Relaxed structures: C2/m Ga2O3(100) on I41/amd ScPO4(110)

3 cells of Ga2O3(100) on 2 of ScPO4(110), with [001] along [001]; the film is strained by +1.8% and −0.2% in the plane and −0.8% along its normal. The learned potential PET-MAD placed the film on the substrate, for up to three pairs of terminations. DFT then relaxed up to 6 Å on each side of the interface, with the rest of the substrate held and the rest of the film rigid, and the same atoms of each slab alone.

The strained slab of C2/m Ga2O3(100) alone (48 Ga and 72 O atoms), relaxed in r2SCAN+rVV10:
120
Lattice="3.0715 4.9168 0 -7.8709 4.9168 0 0 0 35.84" pbc="T T F"
O -0.539 0.579 7.086
O -3.163 2.218 7.086
O 0.781 2.693 7.104
O -5.787 3.857 7.086
O -1.843 4.332 7.104
O -4.466 5.971 7.104
Ga -1.192 2.453 7.343
Ga -3.816 4.092 7.343
Ga -6.44 5.731 7.343
Ga 1.659 4.098 7.956
Ga -0.965 5.737 7.956
Ga -3.589 7.376 7.956
O 0.354 4.929 8.991
O -2.27 6.568 8.991
O -4.893 8.207 8.991
O -1.203 2.435 9.227
O -3.827 4.074 9.227
O -6.451 5.713 9.227
Ga 0.126 1.642 10.214
Ga -2.498 3.281 10.214
Ga -5.122 4.92 10.214
Ga 0.296 4.835 10.936
Ga -2.328 6.474 10.936
Ga -4.951 8.113 10.936
O 0.983 3.015 11.045
O -1.641 4.654 11.045
O -4.264 6.293 11.045
O 2.342 5.193 11.124
O -0.282 6.832 11.124
O -2.905 8.471 11.124
O 0.413 5.013 12.93
O -2.211 6.652 12.93
O -4.835 8.291 12.93
O -1.295 2.308 13.028
O -3.918 3.947 13.028
O -6.542 5.586 13.028
Ga -0.617 0.475 13.094
Ga -3.241 2.114 13.094
Ga -5.864 3.753 13.094
Ga -0.435 3.669 13.909
Ga -3.058 5.308 13.909
Ga -5.682 6.947 13.909
O 0.901 2.887 14.924
O -1.723 4.526 14.924
O -4.346 6.165 14.924
O 2.386 5.269 15.018
O -0.238 6.908 15.018
O -2.862 8.547 15.018
Ga 1.097 6.125 16.032
Ga -1.527 7.764 16.032
Ga -4.15 9.403 16.032
Ga 0.831 2.764 16.848
Ga -1.792 4.403 16.848
Ga -4.416 6.042 16.848
O -1.115 2.57 16.913
O -3.739 4.208 16.913
O -6.362 5.847 16.913
O 0.25 4.782 17.012
O -2.373 6.421 17.012
O -4.997 8.06 17.012
O 0.954 2.959 18.827
O -1.67 4.598 18.827
O -4.294 6.237 18.827
O 2.318 5.171 18.925
O -0.306 6.811 18.925
O -2.929 8.449 18.925
Ga 0.372 4.977 18.991
Ga -2.252 6.616 18.991
Ga -4.876 8.255 18.991
Ga 0.106 1.615 19.806
Ga -2.517 3.254 19.806
Ga -5.141 4.893 19.806
O -1.182 2.472 20.82
O -3.806 4.111 20.82
O -6.429 5.75 20.82
O 0.303 4.854 20.915
O -2.321 6.493 20.915
O -4.945 8.132 20.915
Ga 1.638 4.072 21.929
Ga -0.986 5.71 21.929
Ga -3.61 7.349 21.929
Ga -1.252 2.35 22.745
Ga -3.875 3.989 22.745
Ga -6.499 5.628 22.745
O -0.574 0.516 22.81
O -3.198 2.155 22.81
O -5.821 3.794 22.81
O 0.791 2.728 22.909
O -1.832 4.367 22.909
O -4.456 6.006 22.909
O -1.14 2.545 24.712
O -3.764 4.184 24.712
O -6.387 5.823 24.712
O 0.22 4.724 24.79
O -2.403 6.363 24.79
O -5.027 8.002 24.79
Ga 0.908 2.905 24.912
Ga -1.715 4.544 24.912
Ga -4.339 6.183 24.912
Ga 1.077 6.098 25.622
Ga -1.547 7.737 25.622
Ga -4.171 9.376 25.622
O 2.406 5.306 26.609
O -0.218 6.945 26.609
O -2.842 8.584 26.609
O 0.848 2.808 26.855
O -1.776 4.447 26.855
O -4.4 6.086 26.855
Ga -0.458 3.639 27.892
Ga -3.081 5.278 27.892
Ga -5.705 6.917 27.892
Ga 2.394 5.285 28.495
Ga -0.23 6.924 28.495
Ga -2.854 8.563 28.495
O 0.42 5.046 28.744
O -2.204 6.685 28.744
O -4.827 8.324 28.744
O -1.331 2.24 28.764
O -3.955 3.879 28.764
O -6.578 5.518 28.764
